Relaxed structures: I4/mmm Sr3Ti2O7(001) on Pm-3m LaAlO3(100)

4 cells of Sr3Ti2O7(001) on 4 of LaAlO3(100), with [100] along [010]; the film is strained by −3.1% and −3.1% in the plane and +2.4% along its normal. The learned potential PET-MAD placed the film on the substrate, for up to three pairs of terminations. DFT then relaxed up to 6 Å on each side of the interface, with the rest of the substrate held and the rest of the film rigid, and the same atoms of each slab alone.

The interface (20 Al, 20 La, 116 O, 24 Sr and 16 Ti atoms), relaxed in r2SCAN+rVV10:
196
Lattice="7.5497 0 0 0 7.5497 0 0 0 51.84" pbc="T T F"
O 5.663 3.775 6.619
O 1.887 1.883 7.924
La 3.934 3.773 7.912
La 7.397 3.777 7.91
O 1.878 5.673 7.925
O 5.656 1.515 8.073
O 5.662 6.032 8.074
La 3.807 -0.001 8.192
La 7.521 7.549 8.192
O 5.663 3.773 9.704
O 1.889 0 9.89
O 0 1.873 9.905
Al 1.887 1.929 9.855
O 3.774 1.874 9.908
Al 5.662 1.863 9.934
Al 1.886 5.62 9.856
O 0 5.674 9.91
O 3.774 5.673 9.906
Al 5.662 5.685 9.934
O 1.887 3.775 9.99
O 5.662 7.548 10.196
La 0.033 0.003 11.828
La 3.739 0.002 11.827
O 1.886 1.855 11.804
O 5.664 2.01 11.806
La 0.015 3.777 11.797
La 3.756 3.777 11.796
O 5.661 5.537 11.805
O 1.888 5.694 11.804
O 1.887 0 13.693
O 5.662 0 13.693
O 0 1.887 13.693
Al 1.887 1.887 13.693
O 3.775 1.887 13.693
Al 5.662 1.887 13.693
O 1.887 3.775 13.693
O 5.662 3.775 13.693
O 0 5.662 13.693
Al 1.887 5.662 13.693
O 3.775 5.662 13.693
Al 5.662 5.662 13.693
La 0 0 15.58
La 3.775 0 15.58
O 1.887 1.887 15.58
O 5.662 1.887 15.58
La 0 3.775 15.58
La 3.775 3.775 15.58
O 1.887 5.662 15.58
O 5.662 5.662 15.58
O 1.887 0 17.468
O 5.662 0 17.468
O 0 1.887 17.468
Al 1.887 1.887 17.468
O 3.775 1.887 17.468
Al 5.662 1.887 17.468
O 1.887 3.775 17.468
O 5.662 3.775 17.468
O 0 5.662 17.468
Al 1.887 5.662 17.468
O 3.775 5.662 17.468
Al 5.662 5.662 17.468
La 0 0 19.355
La 3.775 0 19.355
O 1.887 1.887 19.355
O 5.662 1.887 19.355
La 0 3.775 19.355
La 3.775 3.775 19.355
O 1.887 5.662 19.355
O 5.662 5.662 19.355
O 5.674 3.775 21.149
O 1.899 0 21.205
Al 1.888 1.874 21.228
O 3.778 1.884 21.24
O 7.547 1.863 21.239
Al 1.888 5.676 21.228
O 3.778 5.666 21.239
O 7.547 5.688 21.239
Al 5.662 1.914 21.261
O 1.88 3.775 21.251
Al 5.662 5.636 21.261
O 5.651 0 21.381
La 0.059 0.001 23.132
La 3.718 0.001 23.135
O 1.886 1.838 23.111
La 0.068 3.776 23.105
La 3.706 3.775 23.104
O 1.886 5.714 23.111
O 5.662 2.119 23.19
O 5.662 5.432 23.19
O 5.686 0.001 24.893
O 1.906 3.776 24.916
O 1.867 0.001 24.969
Al 5.665 1.748 25.035
Al 1.885 1.918 25.046
O 3.828 1.976 24.954
O 7.496 2.015 24.959
O 7.496 5.536 24.959
Al 1.885 5.634 25.046
O 3.828 5.575 24.954
Al 5.665 5.803 25.036
Sr 0.037 0.002 26.909
Sr 3.726 0.002 26.891
O 1.892 1.884 26.927
O 5.66 2.03 26.852
Sr 0.057 3.776 26.936
Sr 3.7 3.776 26.931
O 5.661 5.522 26.852
O 1.892 5.668 26.927
O 5.404 0.002 28.773
O 2.18 0.002 28.91
O 0.005 1.605 28.887
Ti 1.89 1.884 28.892
Ti 5.666 1.902 28.868
O 3.786 2.162 28.909
O 1.628 3.777 28.912
O 5.962 3.777 28.936
O 3.786 5.391 28.908
Ti 1.89 5.67 28.891
Ti 5.666 5.652 28.868
O 0.005 5.949 28.888
Sr 0.011 0.002 30.891
Sr 3.794 0.002 30.875
O 1.891 1.889 30.887
O 5.671 1.861 30.866
Sr 0.011 3.777 30.897
Sr 3.782 3.777 30.888
O 1.891 5.665 30.887
O 5.671 5.693 30.866
O 1.895 0.002 32.875
O 5.67 0.002 32.875
O 0.009 1.889 32.874
Ti 1.896 1.889 32.896
O 3.784 1.889 32.874
Ti 5.671 1.889 32.896
O 1.895 3.777 32.875
O 5.67 3.777 32.875
O 0.009 5.664 32.874
Ti 1.896 5.664 32.896
O 3.784 5.664 32.874
Ti 5.671 5.664 32.896
Sr 0.009 0.002 34.745
Sr 3.784 0.002 34.745
Sr 0.009 3.777 34.745
Sr 3.784 3.777 34.745
O 1.896 1.89 34.902
O 5.671 1.89 34.902
O 1.896 5.664 34.902
O 5.671 5.664 34.902
O 0.009 0.002 37.251
O 3.784 0.002 37.251
O 0.009 3.777 37.251
O 3.784 3.777 37.251
Sr 1.896 1.89 37.407
Sr 5.671 1.89 37.407
Sr 1.896 5.665 37.407
Sr 5.671 5.665 37.407
Ti 0.009 0.002 39.255
O 1.896 0.002 39.279
Ti 3.784 0.002 39.255
O 5.671 0.002 39.279
O 0.007 1.889 39.277
O 3.782 1.889 39.277
Ti 0.009 3.777 39.255
O 1.896 3.777 39.279
Ti 3.784 3.777 39.255
O 5.671 3.777 39.279
O 0.007 5.664 39.277
O 3.782 5.664 39.277
Sr 1.898 1.889 41.25
Sr 5.673 1.889 41.25
Sr 1.898 5.664 41.25
Sr 5.673 5.664 41.25
O 0.009 0.001 41.26
O 3.784 0.001 41.26
O 0.009 3.776 41.26
O 3.784 3.776 41.26
Ti 0.01 0.002 43.297
O 1.896 0 43.263
Ti 3.784 0.002 43.297
O 5.671 0 43.263
O 0.008 1.888 43.264
O 3.783 1.888 43.264
Ti 0.01 3.776 43.297
O 1.896 3.774 43.263
Ti 3.784 3.776 43.297
O 5.671 3.774 43.263
O 0.008 5.663 43.264
O 3.783 5.663 43.264
Sr 1.899 1.891 45.094
Sr 5.674 1.891 45.094
Sr 1.899 5.665 45.094
Sr 5.674 5.665 45.094
O 0.009 0 45.254
O 3.783 0 45.254
O 0.009 3.775 45.254
O 3.783 3.775 45.254

The strained slab of I4/mmm Sr3Ti2O7(001) alone (56 O, 24 Sr and 16 Ti atoms), relaxed in r2SCAN+rVV10:
96
Lattice="7.5497 0 0 0 7.5497 0 0 0 32" pbc="T T F"
O 1.897 1.892 6.811
O 5.672 1.891 6.811
O 1.897 5.666 6.811
O 5.673 5.667 6.811
Sr 0.01 0.005 6.917
Sr 3.784 0.005 6.917
Sr 0.01 3.778 6.917
Sr 3.784 3.777 6.917
O 1.578 0.004 8.805
O 5.992 0.004 8.806
O 3.785 1.572 8.805
Ti 1.897 1.892 8.775
Ti 5.672 1.891 8.775
O 0.01 2.211 8.805
O 2.217 3.779 8.806
O 5.353 3.779 8.805
O 0.01 5.347 8.805
Ti 1.897 5.666 8.773
Ti 5.672 5.666 8.773
O 3.785 5.986 8.805
Sr 0.01 0.003 10.838
Sr 3.785 0.004 10.838
O 1.897 1.892 10.805
O 5.672 1.892 10.805
Sr 0.009 3.78 10.838
Sr 3.785 3.78 10.838
O 1.897 5.667 10.805
O 5.672 5.667 10.805
O 1.896 0.004 12.804
O 5.671 0.004 12.804
O 0.01 1.891 12.803
Ti 1.897 1.892 12.825
O 3.785 1.891 12.803
Ti 5.672 1.892 12.825
O 1.896 3.779 12.804
O 5.671 3.779 12.804
O 0.01 5.666 12.803
Ti 1.897 5.667 12.825
O 3.785 5.666 12.803
Ti 5.672 5.667 12.825
Sr 0.01 0.005 14.674
Sr 3.785 0.005 14.674
Sr 0.01 3.779 14.674
Sr 3.785 3.779 14.674
O 1.897 1.892 14.831
O 5.672 1.892 14.831
O 1.897 5.667 14.831
O 5.672 5.667 14.831
O 0.01 0.004 17.18
O 3.785 0.004 17.18
O 0.01 3.779 17.18
O 3.785 3.779 17.18
Sr 1.897 1.892 17.336
Sr 5.672 1.892 17.336
Sr 1.897 5.667 17.336
Sr 5.672 5.667 17.336
Ti 0.01 0.004 19.184
O 1.897 0.004 19.209
Ti 3.785 0.004 19.184
O 5.672 0.004 19.209
O 0.008 1.892 19.206
O 3.783 1.892 19.206
Ti 0.01 3.779 19.184
O 1.897 3.779 19.209
Ti 3.785 3.779 19.184
O 5.672 3.779 19.209
O 0.008 5.667 19.206
O 3.783 5.667 19.206
O 0.01 0.004 21.189
O 3.785 0.004 21.189
Sr 1.899 1.892 21.179
Sr 5.674 1.892 21.179
O 0.01 3.779 21.189
O 3.785 3.779 21.189
Sr 1.899 5.667 21.179
Sr 5.674 5.667 21.179
Ti 0.011 0.004 23.226
O 1.897 0.002 23.192
Ti 3.785 0.004 23.226
O 5.672 0.002 23.192
O 0.009 1.89 23.193
O 3.784 1.89 23.193
Ti 0.011 3.779 23.226
O 1.897 3.777 23.192
Ti 3.785 3.779 23.226
O 5.672 3.777 23.192
O 0.009 5.665 23.193
O 3.784 5.665 23.193
Sr 1.9 1.893 25.023
Sr 5.675 1.893 25.023
Sr 1.9 5.668 25.023
Sr 5.675 5.668 25.023
O 0.01 0.003 25.183
O 3.784 0.003 25.183
O 0.01 3.778 25.183
O 3.784 3.778 25.183

The interface (20 Al, 20 La, 116 O, 24 Sr and 16 Ti atoms), relaxed in r2SCAN+rVV10:
196
Lattice="7.5497 0 0 0 7.5497 0 0 0 51.2" pbc="T T F"
Al 5.663 1.917 6.736
O 0.111 2.016 6.682
O 3.663 2.019 6.681
O 0.109 5.532 6.682
O 3.662 5.53 6.682
Al 5.663 5.633 6.736
O 5.662 7.549 6.694
Al 1.887 1.713 6.842
O 5.663 3.774 6.783
Al 1.886 5.838 6.842
O 1.888 0 6.972
La 3.849 0.001 8.563
La 7.475 0.002 8.562
O 5.661 1.831 8.578
O 1.887 2.134 8.586
La 3.841 3.777 8.557
La 7.483 3.776 8.557
O 1.887 5.41 8.585
O 5.661 5.715 8.579
O 5.661 3.774 10.436
O 1.886 7.548 10.351
Al 1.888 1.913 10.469
O 3.782 1.868 10.467
Al 5.662 1.879 10.487
O 7.543 1.874 10.467
Al 1.888 5.634 10.469
O 3.781 5.678 10.466
Al 5.662 5.668 10.487
O 7.543 5.672 10.466
O 5.666 7.549 10.496
O 1.892 3.774 10.602
La 0 0 12.349
La 3.775 0 12.349
O 1.887 1.887 12.349
O 5.662 1.887 12.349
La 0 3.775 12.349
La 3.775 3.775 12.349
O 1.887 5.662 12.349
O 5.662 5.662 12.349
O 1.887 0 14.237
O 5.662 0 14.237
O 0 1.887 14.237
Al 1.887 1.887 14.237
O 3.775 1.887 14.237
Al 5.662 1.887 14.237
O 1.887 3.775 14.237
O 5.662 3.775 14.237
O 0 5.662 14.237
Al 1.887 5.662 14.237
O 3.775 5.662 14.237
Al 5.662 5.662 14.237
La 0 0 16.124
La 3.775 0 16.124
O 1.887 1.887 16.124
O 5.662 1.887 16.124
La 0 3.775 16.124
La 3.775 3.775 16.124
O 1.887 5.662 16.124
O 5.662 5.662 16.124
O 1.887 0 18.012
O 5.662 0 18.012
O 0 1.887 18.012
Al 1.887 1.887 18.012
O 3.775 1.887 18.012
Al 5.662 1.887 18.012
O 1.887 3.775 18.012
O 5.662 3.775 18.012
O 0 5.662 18.012
Al 1.887 5.662 18.012
O 3.775 5.662 18.012
Al 5.662 5.662 18.012
La 3.79 0 19.886
La 7.535 0 19.886
O 5.662 1.857 19.91
O 1.888 1.987 19.904
La 0.004 3.775 19.904
La 3.772 3.774 19.904
O 1.887 5.563 19.904
O 5.662 5.693 19.91
O 1.887 0 21.537
O 5.662 3.775 21.741
O 5.663 -0.001 21.831
Al 1.888 1.857 21.795
O 3.778 1.891 21.815
Al 5.663 1.907 21.826
O 7.547 1.892 21.815
Al 5.662 5.642 21.826
Al 1.888 5.693 21.795
O 3.778 5.659 21.815
O 7.546 5.658 21.816
O 1.888 3.776 21.93
La 0.016 7.548 23.595
La 3.76 7.548 23.594
O 1.888 1.513 23.691
La 0.044 3.775 23.685
La 3.733 3.774 23.685
O 1.887 6.043 23.69
O 5.662 1.917 23.811
O 5.662 5.631 23.817
O 1.888 3.782 24.87
O 3.779 0.005 26.052
O 7.547 0.006 26.052
O 4.086 3.768 26.246
O 7.24 3.768 26.246
Sr 5.663 1.816 26.339
Sr 1.888 1.869 26.277
Sr 1.889 5.68 26.289
Sr 5.663 5.698 26.359
O 1.888 3.647 28.087
Ti 3.806 3.778 28.124
Ti 7.521 3.778 28.124
Ti 0.009 0.002 28.245
Ti 3.768 0.002 28.245
O 1.888 0.161 28.189
O 3.921 1.885 28.201
O 7.405 1.885 28.201
O 0.153 5.679 28.173
O 3.623 5.679 28.173
O 5.663 7.417 28.178
O 5.663 3.949 28.426
O 3.78 0.002 30.176
O 7.546 0.002 30.176
Sr 1.888 1.942 30.186
Sr 5.663 1.95 30.199
O 0.059 3.782 30.221
O 3.717 3.782 30.221
Sr 1.888 5.622 30.194
Sr 5.663 5.651 30.229
Ti 0.001 0.01 32.214
O 1.888 0.01 32.192
Ti 3.776 0.01 32.214
O 5.663 0.01 32.192
O 0 1.898 32.193
O 3.775 1.898 32.193
Ti 0.001 3.785 32.214
O 1.888 3.785 32.192
Ti 3.776 3.785 32.214
O 5.663 3.785 32.192
O 0 5.673 32.193
O 3.775 5.673 32.193
Sr 1.888 1.898 34.062
Sr 5.663 1.898 34.062
Sr 1.888 5.673 34.062
Sr 5.663 5.673 34.062
O 0.001 0.01 34.22
O 3.776 0.01 34.22
O 0.001 3.785 34.22
O 3.776 3.785 34.22
O 1.888 1.898 36.569
O 5.663 1.898 36.569
O 1.888 5.672 36.569
O 5.663 5.672 36.569
Sr 0.001 0.011 36.725
Sr 3.776 0.011 36.725
Sr 0.001 3.785 36.725
Sr 3.776 3.785 36.725
O 1.887 0.01 38.595
O 5.662 0.01 38.595
O 0.001 1.897 38.597
Ti 1.889 1.897 38.573
O 3.776 1.897 38.597
Ti 5.663 1.897 38.573
O 1.887 3.785 38.595
O 5.662 3.785 38.595
O 0.001 5.672 38.597
Ti 1.889 5.672 38.573
O 3.776 5.672 38.597
Ti 5.663 5.672 38.573
Sr 0.003 0.01 40.568
Sr 3.778 0.01 40.568
O 1.888 1.897 40.578
O 5.663 1.897 40.578
Sr 0.003 3.785 40.568
Sr 3.778 3.785 40.568
O 1.888 5.672 40.578
O 5.663 5.672 40.578
O 1.887 0.009 42.582
O 5.662 0.009 42.582
O 0.001 1.895 42.581
Ti 1.889 1.897 42.615
O 3.776 1.895 42.581
Ti 5.664 1.897 42.615
O 1.887 3.784 42.582
O 5.662 3.784 42.582
O 0.001 5.67 42.581
Ti 1.889 5.672 42.615
O 3.776 5.67 42.581
Ti 5.664 5.672 42.615
Sr 0.004 0.011 44.412
Sr 3.778 0.011 44.412
Sr 0.004 3.786 44.412
Sr 3.778 3.786 44.412
O 1.888 1.896 44.572
O 5.663 1.896 44.572
O 1.888 5.671 44.572
O 5.663 5.671 44.572
